Relaxed structures from a DFT study of Si substituting for Mo at the (103)[010] symmetric tilt grain boundary in C11b MoSi2

They can include metastable forms and reference structures, such as a clean host or a free molecule. Learned potentials proposed many of the starting structures, and made any amorphous part.

A periodic cell (Mo59Si121), relaxed in r2SCAN with the first 15 atoms held:
180
Lattice="8.0044 6.1925 0 -8.0044 6.1925 0 0 0 24.2458" pbc="T T T"
Si -2.401 2.335 0
Si 0.8 2.334 0
Mo -4.002 4.344 0
Mo -0.8 4.344 0
Mo 2.401 4.343 0
Mo 5.603 4.344 0
Si -5.603 6.363 0
Si -2.401 6.364 0
Si 0.8 6.364 0
Si 4.002 6.364 0
Si 7.204 6.364 0
Si -4.002 8.527 0
Si -0.8 8.527 0
Si 2.401 8.527 0
Mo 0.8 10.536 0
Mo -0.806 1.865 2.028
Mo 2.399 1.866 2.024
Si -2.404 3.921 2.016
Si 0.797 3.922 2.014
Si 4 3.922 2.012
Si -7.205 6.003 2.012
Si -4.002 6.004 2.012
Si -0.804 6.003 2.012
Si 2.399 6.003 2.012
Si 5.602 6.004 2.012
Mo -2.406 8.057 2.03
Mo 0.794 8.058 2.025
Mo 3.997 8.057 2.027
Si -0.802 10.115 2.013
Si 2.401 10.114 2.014
Si 0.802 1.446 4.02
Si -4.003 3.527 4.049
Si -0.802 3.527 4.049
Si 2.401 3.528 4.043
Mo -5.599 5.586 4.039
Mo -2.403 5.583 4.049
Mo 0.794 5.587 4.038
Mo 3.999 5.584 4.04
Mo 7.204 5.584 4.04
Si -4.002 7.639 4.023
Si -0.803 7.64 4.023
Si 2.396 7.638 4.02
Si 5.601 7.636 4.023
Si -2.403 9.725 4.044
Si 0.798 9.721 4.044
Si -4.001 5.157 6.044
Si -0.803 5.157 6.044
Si 2.378 5.166 6.015
Si 5.603 5.17 6.032
Si 0.821 11.358 6.017
Si -0.791 1.053 6.058
Mo -2.402 3.083 6.077
Mo 0.802 3.1 6.058
Mo 4.003 3.112 6.072
Si -5.589 7.25 6.062
Si -2.401 7.239 6.067
Si 3.992 7.246 6.057
Si 0.786 7.251 6.061
Mo -0.803 9.305 6.074
Mo 2.399 9.292 6.059
Si 3.895 4.798 8.021
Si -2.402 8.855 8.037
Si -0.697 10.988 8.031
Si -0.79 2.675 8.06
Si 2.401 2.68 8.068
Si -5.587 4.76 8.074
Si -2.401 4.757 8.093
Si 0.785 4.76 8.074
Mo -7.185 6.817 8.072
Mo -3.994 6.821 8.101
Mo -0.808 6.821 8.102
Mo 2.381 6.818 8.072
Mo 5.602 6.777 8.096
Si 0.8 8.873 8.069
Si 3.992 8.869 8.06
Si 5.588 4.534 9.838
Si -2.4 2.279 10.097
Si 0.816 2.28 10.105
Mo -4.023 4.322 10.091
Mo -0.774 4.321 10.092
Mo 2.42 4.335 10.091
Si -5.589 6.387 10.114
Si -2.4 6.379 10.127
Si 0.787 6.388 10.114
Si 7.291 6.447 10.069
Si 3.914 6.453 10.068
Si 2.388 8.474 10.106
Mo 0.792 10.526 10.092
Si -4.022 8.437 10.158
Si -0.777 8.44 10.158
Mo -0.806 1.825 12.106
Si 0.798 3.85 12.142
Si 3.948 3.842 12.146
Si -2.4 3.856 12.134
Si -7.206 5.982 12.141
Si -4.003 5.983 12.137
Si -0.798 5.983 12.137
Si 2.406 5.982 12.142
Si 5.604 5.999 12.1
Mo -5.614 8.023 12.128
Mo -2.4 8.003 12.136
Mo 0.814 8.022 12.129
Mo 4.009 8.018 12.106
Si -0.744 10.035 12.145
Si 2.405 10.042 12.143
Mo -2.402 10.521 14.045
Si -2.401 6.367 14.147
Si -2.402 2.256 14.153
Si 0.791 2.262 14.16
Mo -4 4.31 14.159
Mo -0.805 4.309 14.159
Mo 2.389 4.307 14.173
Si -5.602 6.367 14.16
Si 0.8 6.366 14.16
Si 3.996 6.375 14.154
Si 7.211 6.374 14.154
Si -4.017 8.449 14.152
Si -0.785 8.449 14.152
Si 2.41 8.455 14.16
Mo 0.81 10.5 14.173
Si -0.801 2.653 16.189
Si 2.397 2.653 16.189
Si -5.597 4.738 16.171
Si -2.401 4.739 16.166
Si 0.795 4.738 16.171
Si 3.998 4.736 16.159
Mo -7.207 6.787 16.163
Mo -3.999 6.795 16.162
Mo -0.802 6.795 16.162
Mo 2.405 6.787 16.163
Mo 5.604 6.776 16.16
Si 0.806 8.846 16.19
Si 4.004 8.846 16.189
Si -2.4 8.851 16.18
Si -0.794 10.928 16.159
Si -0.8 1.029 18.177
Mo -2.4 3.083 18.188
Mo 0.8 3.083 18.19
Si -4 5.141 18.208
Si -0.8 5.141 18.208
Si 2.403 5.138 18.206
Si 5.604 5.139 18.205
Si -5.603 7.223 18.177
Si -2.4 7.224 18.178
Si 0.803 7.223 18.177
Si 4.005 7.222 18.177
Mo -3.999 9.277 18.182
Mo -0.802 9.277 18.182
Mo 2.403 9.276 18.19
Si 0.801 11.331 18.206
Si 0.802 1.43 20.22
Si -4.001 3.514 20.197
Si -0.799 3.514 20.197
Si 2.403 3.515 20.195
Mo -5.601 5.573 20.208
Mo -2.399 5.573 20.208
Mo 0.802 5.573 20.209
Mo 4.004 5.571 20.208
Si -4.001 7.623 20.22
Si -0.798 7.623 20.22
Si 2.404 7.622 20.22
Si 5.605 7.622 20.22
Si -2.4 9.708 20.195
Si 0.802 9.707 20.195
Mo -0.799 11.764 20.208
Mo -0.796 1.857 22.225
Si -2.399 3.913 22.226
Si 0.803 3.912 22.225
Si 4.004 3.912 22.225
Si -7.202 5.994 22.227
Si -4.001 5.994 22.227
Si -0.797 5.993 22.227
Si 2.404 5.993 22.227
Si 5.605 5.994 22.227
Mo -5.599 8.049 22.225
Mo -2.397 8.05 22.226
Mo 0.806 8.05 22.225
Mo 4.007 8.05 22.225
Si -0.798 10.104 22.225
Si 2.404 10.105 22.225

A periodic cell (Mo59Si121), relaxed in r2SCAN with the first 15 atoms held:
180
Lattice="8.0044 6.1925 0 -8.0044 6.1925 0 0 0 24.2458" pbc="T T T"
Si -2.401 2.335 0
Si 0.8 2.334 0
Mo -4.002 4.344 0
Mo -0.8 4.344 0
Mo 2.401 4.343 0
Mo 5.603 4.344 0
Si -5.603 6.363 0
Si -2.401 6.364 0
Si 0.8 6.364 0
Si 4.002 6.364 0
Si 7.204 6.364 0
Si -4.002 8.527 0
Si -0.8 8.527 0
Si 2.401 8.527 0
Mo 0.8 10.536 0
Mo -0.74 1.862 2.018
Si -2.369 3.917 2.017
Si 0.832 3.917 2.016
Si 4.034 3.918 2.016
Si -7.169 5.998 2.016
Si -3.967 5.998 2.015
Si -0.766 5.997 2.015
Si 2.436 5.998 2.015
Si 5.638 5.998 2.015
Mo -5.542 8.054 2.018
Mo -2.341 8.054 2.018
Mo 0.862 8.055 2.018
Mo 4.063 8.055 2.019
Si -0.768 10.11 2.017
Si 2.434 10.11 2.017
Si 0.84 1.439 4.024
Si -3.961 3.525 4.047
Si -0.759 3.523 4.049
Si 2.442 3.524 4.046
Mo -5.563 5.582 4.033
Mo -2.362 5.581 4.033
Mo 0.841 5.581 4.03
Mo 4.042 5.582 4.033
Si -3.965 7.631 4.022
Si -0.761 7.631 4.02
Si 2.442 7.632 4.022
Si 5.642 7.632 4.023
Si -2.361 9.719 4.045
Si 0.842 9.718 4.046
Mo -0.76 11.775 4.033
Si -3.962 5.155 6.04
Si -0.753 5.152 6.035
Si 2.443 5.156 6.035
Si 5.645 5.153 6.036
Mo -3.964 9.291 6.048
Mo -0.756 9.293 6.043
Si 0.848 11.35 6.035
Si -0.756 1.043 6.069
Mo -2.361 3.098 6.052
Mo 0.846 3.096 6.055
Si -5.555 7.238 6.068
Si -2.357 7.241 6.056
Si 0.845 7.237 6.057
Si 4.046 7.237 6.068
Mo 2.445 9.292 6.054
Si -2.361 8.878 8.043
Si 0.852 8.87 8.044
Si -0.754 2.665 8.057
Si 2.449 2.674 8.063
Si -2.354 4.741 8.069
Si -5.572 4.756 8.095
Si 0.859 4.755 8.083
Si 4.034 4.762 8.075
Mo -7.157 6.812 8.073
Mo -3.952 6.81 8.08
Mo -0.752 6.81 8.053
Mo 2.444 6.811 8.072
Mo 5.644 6.804 8.084
Si 4.044 8.866 8.063
Si -0.747 10.958 8.068
Si -2.329 6.342 10.038
Si -0.732 8.522 10.006
Mo -2.34 10.567 10.044
Si -2.362 2.278 10.1
Si 0.854 2.277 10.092
Mo -3.937 4.344 10.099
Mo -0.724 4.313 10.067
Mo 2.478 4.341 10.114
Si -5.562 6.399 10.102
Si 0.854 6.385 10.083
Si 4.024 6.404 10.103
Si 7.256 6.396 10.102
Si -3.965 8.503 10.076
Si 2.424 8.479 10.098
Mo 0.861 10.526 10.085
Mo -0.78 1.865 12.124
Si 4.234 3.701 12.11
Si 0.838 3.844 12.125
Si -2.398 3.866 12.124
Si -0.655 5.813 12.116
Si -7.209 6.008 12.117
Si -4.056 5.952 12.133
Si 2.405 6 12.13
Si 5.595 6.036 12.121
Si -2.12 7.592 12.099
Mo -5.585 8.043 12.128
Mo 0.74 8.015 12.118
Mo 3.983 8.06 12.121
Si -1.093 9.903 12.143
Si 2.376 10.055 12.119
Si -2.439 2.278 14.145
Si -5.65 6.39 14.146
Si 3.942 6.401 14.145
Si 7.175 6.398 14.143
Si 2.345 8.478 14.142
Mo 0.709 10.52 14.123
Si 0.778 2.28 14.159
Mo -4.07 4.338 14.159
Mo -0.852 4.319 14.165
Mo 2.332 4.341 14.174
Mo 5.522 4.373 14.198
Si -2.433 6.35 14.19
Si 0.769 6.393 14.164
Si -4.084 8.524 14.194
Si -0.861 8.496 14.22
Si -5.659 4.757 16.148
Mo 0.759 0.613 16.171
Si -0.842 2.667 16.189
Si 2.356 2.674 16.195
Si -2.442 4.745 16.174
Si 0.773 4.753 16.165
Si 3.942 4.766 16.182
Mo -4.042 6.813 16.17
Mo -0.843 6.807 16.189
Mo 2.357 6.817 16.176
Mo 5.558 6.805 16.162
Si -2.453 8.878 16.206
Si 0.758 8.869 16.189
Si 3.956 8.865 16.181
Si -0.84 10.954 16.168
Si -0.844 1.042 18.177
Mo -2.444 3.099 18.193
Mo 0.76 3.096 18.195
Mo 3.958 3.099 18.202
Si -4.049 5.155 18.205
Si -0.841 5.152 18.21
Si 2.354 5.158 18.215
Si 5.56 5.154 18.21
Si -5.645 7.236 18.181
Si -2.444 7.24 18.189
Si 0.755 7.238 18.184
Si 3.958 7.238 18.178
Mo -0.839 9.293 18.199
Mo 2.358 9.293 18.187
Si 0.759 11.348 18.208
Si 0.761 1.439 20.223
Si -4.044 3.525 20.197
Si -0.842 3.523 20.198
Si 2.36 3.524 20.201
Mo -5.643 5.581 20.213
Mo -2.442 5.581 20.212
Mo 0.761 5.582 20.216
Mo 3.962 5.583 20.214
Mo 7.164 5.582 20.213
Si -4.043 7.631 20.226
Si -0.839 7.631 20.225
Si 2.362 7.633 20.222
Si 5.564 7.632 20.222
Si -2.442 9.719 20.201
Si 0.76 9.718 20.199
Mo -0.862 1.863 22.227
Mo 2.34 1.862 22.229
Si -2.434 3.917 22.228
Si 0.767 3.917 22.23
Si 3.97 3.918 22.23
Si -7.238 5.998 22.23
Si -4.037 5.998 22.231
Si -0.836 5.998 22.231
Si 2.366 5.998 22.231
Si 5.569 5.998 22.231
Mo -2.463 8.054 22.227
Mo 0.74 8.055 22.227
Mo 3.942 8.055 22.227
Si -0.833 10.11 22.229
Si 2.369 10.11 22.229

A slab (Mo59Si121), relaxed in r2SCAN with the first 15 atoms held:
180
Lattice="8.0044 6.1925 0 -8.0044 6.1925 0 0 0 35.27" pbc="T T F"
Si -2.403 2.334 18.648
Si 0.799 2.334 18.648
Mo -4.004 4.343 18.646
Mo -0.802 4.343 18.646
Mo 2.4 4.343 18.646
Mo 5.601 4.343 18.646
Si -5.604 6.364 18.648
Si -2.403 6.364 18.648
Si 0.799 6.364 18.648
Si 4 6.364 18.648
Si 7.202 6.364 18.648
Si -4.004 8.526 18.648
Si -0.802 8.526 18.648
Si 2.4 8.526 18.648
Mo 0.799 10.535 18.646
Si -2.4 3.865 6.496
Si 0.802 3.866 6.496
Si 4.003 3.865 6.496
Si -0.799 10.058 6.496
Si 2.402 10.058 6.496
Mo -0.796 1.833 6.613
Si -7.204 6.067 6.578
Si -4.002 6.067 6.578
Si -0.8 6.067 6.578
Si 2.402 6.067 6.578
Si 5.603 6.067 6.578
Mo -5.599 8.026 6.613
Mo -2.397 8.026 6.613
Mo 0.805 8.026 6.613
Mo 4.006 8.026 6.613
Si -2.4 2.27 8.514
Si 0.802 2.27 8.514
Mo -4.003 4.354 8.53
Mo -0.801 4.354 8.53
Mo 2.4 4.354 8.53
Mo 5.602 4.354 8.529
Si -5.602 6.411 8.54
Si -2.401 6.411 8.54
Si 0.801 6.411 8.54
Si 4.003 6.411 8.54
Si 7.205 6.411 8.54
Si -4.001 8.462 8.514
Si -0.799 8.462 8.514
Si 2.403 8.462 8.514
Mo 0.8 10.547 8.53
Si -5.603 4.766 10.54
Si -2.401 4.766 10.54
Si 0.801 4.766 10.54
Si 4.002 4.766 10.54
Si -0.8 10.959 10.54
Mo 0.8 0.63 10.582
Si -0.8 2.687 10.563
Si 2.401 2.687 10.563
Mo -4.002 6.822 10.582
Mo -0.8 6.822 10.582
Mo 2.401 6.822 10.582
Mo 5.603 6.822 10.582
Si -2.401 8.88 10.563
Si 0.801 8.88 10.563
Si 4.002 8.88 10.563
Si -0.8 1.046 12.569
Mo -2.401 3.103 12.588
Mo 0.8 3.103 12.588
Mo 4.002 3.103 12.588
Si -4.002 5.159 12.593
Si -0.801 5.159 12.593
Si 2.401 5.159 12.593
Si 5.603 5.159 12.593
Si -5.603 7.239 12.569
Si -2.401 7.239 12.569
Si 0.801 7.239 12.569
Si 4.003 7.239 12.569
Mo -0.8 9.296 12.588
Mo 2.401 9.296 12.588
Si 0.8 11.352 12.593
Si 0.8 1.441 14.615
Si -4.002 3.526 14.588
Si -0.8 3.526 14.589
Si 2.401 3.526 14.589
Mo -5.603 5.583 14.613
Mo -2.402 5.583 14.613
Mo 0.8 5.583 14.613
Mo 4.002 5.583 14.613
Mo 7.204 5.583 14.613
Si -4.003 7.633 14.615
Si -0.801 7.633 14.615
Si 2.401 7.633 14.615
Si 5.603 7.633 14.615
Si -2.401 9.719 14.589
Si 0.8 9.719 14.589
Mo -0.8 1.862 16.63
Mo 2.402 1.862 16.63
Si -2.402 3.918 16.624
Si 0.8 3.918 16.624
Si 4.002 3.918 16.625
Si -7.204 5.996 16.626
Si -4.003 5.996 16.626
Si -0.8 5.996 16.626
Si 2.401 5.996 16.626
Si 5.603 5.996 16.626
Mo -2.401 8.055 16.631
Mo 0.801 8.055 16.63
Mo 4.003 8.055 16.63
Si -0.8 10.11 16.625
Si 2.401 10.11 16.624
Mo -0.804 1.862 20.667
Mo 2.398 1.863 20.666
Si -2.404 3.918 20.668
Si 0.796 3.92 20.666
Si 3.998 3.92 20.665
Si -7.207 5.998 20.666
Si -4.003 5.997 20.666
Si -0.805 5.997 20.666
Si 2.399 5.998 20.666
Si 5.6 5.999 20.666
Mo -2.405 8.057 20.667
Mo 0.796 8.055 20.666
Mo 3.998 8.055 20.666
Si -0.802 10.113 20.664
Si 2.4 10.112 20.667
Si 0.799 1.442 22.68
Si -4.005 3.52 22.71
Si -0.804 3.52 22.71
Si 2.397 3.524 22.699
Mo -5.604 5.584 22.682
Mo -2.404 5.582 22.687
Mo 0.795 5.584 22.682
Mo 4.001 5.584 22.686
Mo 7.2 5.584 22.686
Si -4.004 7.631 22.679
Si -0.804 7.632 22.679
Si 2.397 7.634 22.68
Si 5.601 7.633 22.683
Si -2.404 9.72 22.695
Si 0.799 9.716 22.699
Si -0.803 1.052 24.735
Mo -2.404 3.084 24.706
Mo 0.804 3.104 24.696
Mo 4.007 3.121 24.7
Si -4.006 5.161 24.71
Si -0.803 5.161 24.709
Si 2.374 5.17 24.679
Si 5.6 5.165 24.695
Si -2.404 7.226 24.728
Si 3.999 7.245 24.734
Si -5.603 7.252 24.728
Si 0.795 7.252 24.727
Mo -0.811 9.313 24.7
Mo 2.392 9.296 24.696
Si 0.822 11.363 24.679
Mo 0.786 0.635 26.741
Si -0.798 2.712 26.735
Si 2.446 2.679 26.743
Si 3.916 4.791 26.661
Mo -4.004 6.824 26.727
Mo -0.803 6.824 26.727
Mo 2.409 6.827 26.74
Si -2.404 8.828 26.7
Si 0.752 8.873 26.743
Si 3.995 8.905 26.736
Si -0.719 10.983 26.662
Si -5.612 4.744 26.76
Si 0.805 4.745 26.759
Si -2.403 4.766 26.765
Mo 5.6 6.776 26.815
Si 5.599 4.469 28.448
Mo -3.992 4.329 28.649
Mo -0.814 4.327 28.649
Si -2.403 2.338 28.715
Si 0.773 2.423 28.721
Mo 2.517 4.306 28.661
Si 2.421 8.617 28.724
Mo 0.682 10.498 28.661
Si -5.672 6.215 28.83
Si 0.866 6.214 28.829
Si -2.404 6.526 28.829
Si 3.833 6.511 28.851
Si 7.364 6.504 28.852
Si -4.37 8.191 28.943
Si -0.435 8.191 28.942

A slab (Mo59Si121), relaxed in r2SCAN with the first 15 atoms held:
180
Lattice="8.0044 6.1925 0 -8.0044 6.1925 0 0 0 35.27" pbc="T T F"
Si -2.403 2.334 18.648
Si 0.799 2.334 18.648
Mo -4.004 4.343 18.646
Mo -0.802 4.343 18.646
Mo 2.4 4.343 18.646
Mo 5.601 4.343 18.646
Si -5.604 6.364 18.648
Si -2.403 6.364 18.648
Si 0.799 6.364 18.648
Si 4 6.364 18.648
Si 7.202 6.364 18.648
Si -4.004 8.526 18.648
Si -0.802 8.526 18.648
Si 2.4 8.526 18.648
Mo 0.799 10.535 18.646
Si -2.403 10.465 5.306
Si 3.652 3.8 6.438
Si -0.446 10.001 6.436
Si -2.4 3.896 6.519
Si 0.86 3.873 6.483
Si -7.276 6.028 6.48
Si 2.472 6.028 6.483
Si 5.604 6.251 6.471
Si 2.345 10.065 6.484
Mo -0.759 1.89 6.632
Si -3.984 6.085 6.607
Si -0.823 6.088 6.608
Mo -5.66 7.981 6.63
Mo 0.857 7.982 6.626
Mo -2.402 8.058 6.607
Mo 3.963 8.081 6.632
Mo 5.603 4.357 8.426
Si -2.4 2.283 8.52
Si 0.79 2.274 8.55
Mo -4.001 4.363 8.543
Mo -0.8 4.364 8.543
Si -5.634 6.387 8.541
Si 0.831 6.388 8.541
Si 4.003 6.409 8.512
Si 7.206 6.41 8.513
Si -4.014 8.456 8.5
Si -0.789 8.458 8.499
Si 2.412 8.465 8.548
Mo 2.392 4.345 8.559
Si -2.401 6.422 8.552
Mo 0.813 10.536 8.561
Si -2.401 4.768 10.543
Si 4.018 4.762 10.513
Si -0.815 10.955 10.513
Mo 0.795 0.629 10.589
Si -0.802 2.687 10.57
Si 2.4 2.688 10.569
Si -5.595 4.773 10.557
Si 0.793 4.774 10.557
Mo -4.001 6.831 10.583
Mo -0.801 6.831 10.583
Mo 2.407 6.821 10.589
Mo 5.604 6.812 10.568
Si -2.401 8.888 10.55
Si 0.802 8.88 10.569
Si 4.004 8.879 10.57
Si -0.804 1.045 12.568
Mo -2.401 3.103 12.59
Mo 0.8 3.104 12.594
Mo 4.005 3.105 12.584
Si -4.001 5.163 12.596
Si -0.801 5.163 12.596
Si 2.407 5.157 12.59
Si 5.604 5.159 12.585
Si -5.607 7.24 12.571
Si -2.401 7.243 12.568
Si 0.805 7.24 12.571
Si 4.007 7.237 12.568
Mo -0.803 9.297 12.584
Mo 2.403 9.296 12.594
Si 0.795 11.349 12.589
Si 0.799 1.441 14.616
Si -4.002 3.527 14.591
Si -0.8 3.527 14.591
Si 2.403 3.526 14.588
Mo -5.603 5.584 14.614
Mo -2.401 5.584 14.614
Mo 0.801 5.584 14.614
Mo 4.004 5.583 14.612
Mo 7.203 5.583 14.612
Si -4.002 7.635 14.614
Si -0.8 7.635 14.614
Si 2.402 7.633 14.616
Si 5.603 7.634 14.616
Si -2.401 9.719 14.587
Si 0.8 9.719 14.588
Mo -0.8 1.863 16.631
Mo 2.402 1.863 16.63
Si -2.402 3.918 16.625
Si 0.801 3.918 16.625
Si 4.002 3.918 16.625
Si -7.205 5.996 16.627
Si -4.003 5.997 16.627
Si -0.799 5.997 16.627
Si 2.402 5.996 16.626
Si 5.603 5.996 16.627
Mo -2.4 8.054 16.631
Mo 0.802 8.055 16.63
Mo 4.003 8.055 16.631
Si -0.8 10.111 16.625
Si 2.4 10.111 16.625
Mo -0.806 1.863 20.663
Mo 2.398 1.863 20.661
Si -2.405 3.92 20.668
Si 0.797 3.92 20.668
Si 3.999 3.92 20.668
Si -7.209 5.997 20.668
Si -4.006 5.997 20.668
Si -0.803 5.997 20.668
Si 2.4 5.997 20.669
Si 5.6 5.998 20.667
Mo -2.406 8.055 20.666
Mo 0.795 8.056 20.661
Mo 3.998 8.056 20.663
Si -0.803 10.112 20.668
Si 2.399 10.112 20.668
Si 0.798 1.441 22.68
Si -4.005 3.521 22.709
Si -0.804 3.521 22.709
Si 2.398 3.529 22.703
Mo -5.607 5.587 22.681
Mo -2.405 5.586 22.687
Mo 0.797 5.587 22.681
Mo 4 5.583 22.682
Mo 7.199 5.583 22.682
Si -4.006 7.636 22.68
Si -0.803 7.636 22.68
Si 2.397 7.633 22.68
Si 5.6 7.634 22.683
Si -2.405 9.722 22.702
Si 0.798 9.721 22.703
Si -0.804 1.049 24.73
Mo -2.405 3.095 24.703
Mo 0.801 3.111 24.684
Mo 4.008 3.117 24.707
Si -4.007 5.162 24.703
Si -0.802 5.162 24.703
Si 2.408 5.159 24.716
Si 5.6 5.17 24.714
Si -5.611 7.248 24.721
Si -2.405 7.236 24.722
Si 0.802 7.249 24.721
Si 4 7.241 24.731
Mo -0.813 9.31 24.707
Mo 2.394 9.303 24.685
Si 0.787 11.352 24.716
Mo 0.797 0.636 26.713
Si -0.774 2.702 26.737
Si 2.388 2.679 26.746
Si -5.614 4.753 26.744
Si 0.806 4.753 26.744
Mo -4.001 6.841 26.727
Mo -0.807 6.841 26.727
Mo 2.398 6.827 26.713
Si -2.404 8.843 26.673
Si 0.809 8.872 26.746
Si 3.97 8.894 26.738
Si -2.404 4.744 26.773
Si 4.017 4.77 26.811
Mo 5.6 6.815 26.78
Si -0.821 10.963 26.811
Si -2.402 2.397 28.646
Si -3.891 8.633 28.649
Si -0.914 8.63 28.647
Mo -4.038 4.331 28.652
Mo -0.769 4.333 28.651
Mo 2.392 4.308 28.67
Si -2.402 6.419 28.743
Mo 0.806 10.502 28.669
Si 0.779 2.304 28.754
Si -5.644 6.366 28.759
Si 0.836 6.366 28.764
Si 3.881 6.365 28.774
Si 7.319 6.364 28.777
Si 2.414 8.496 28.755
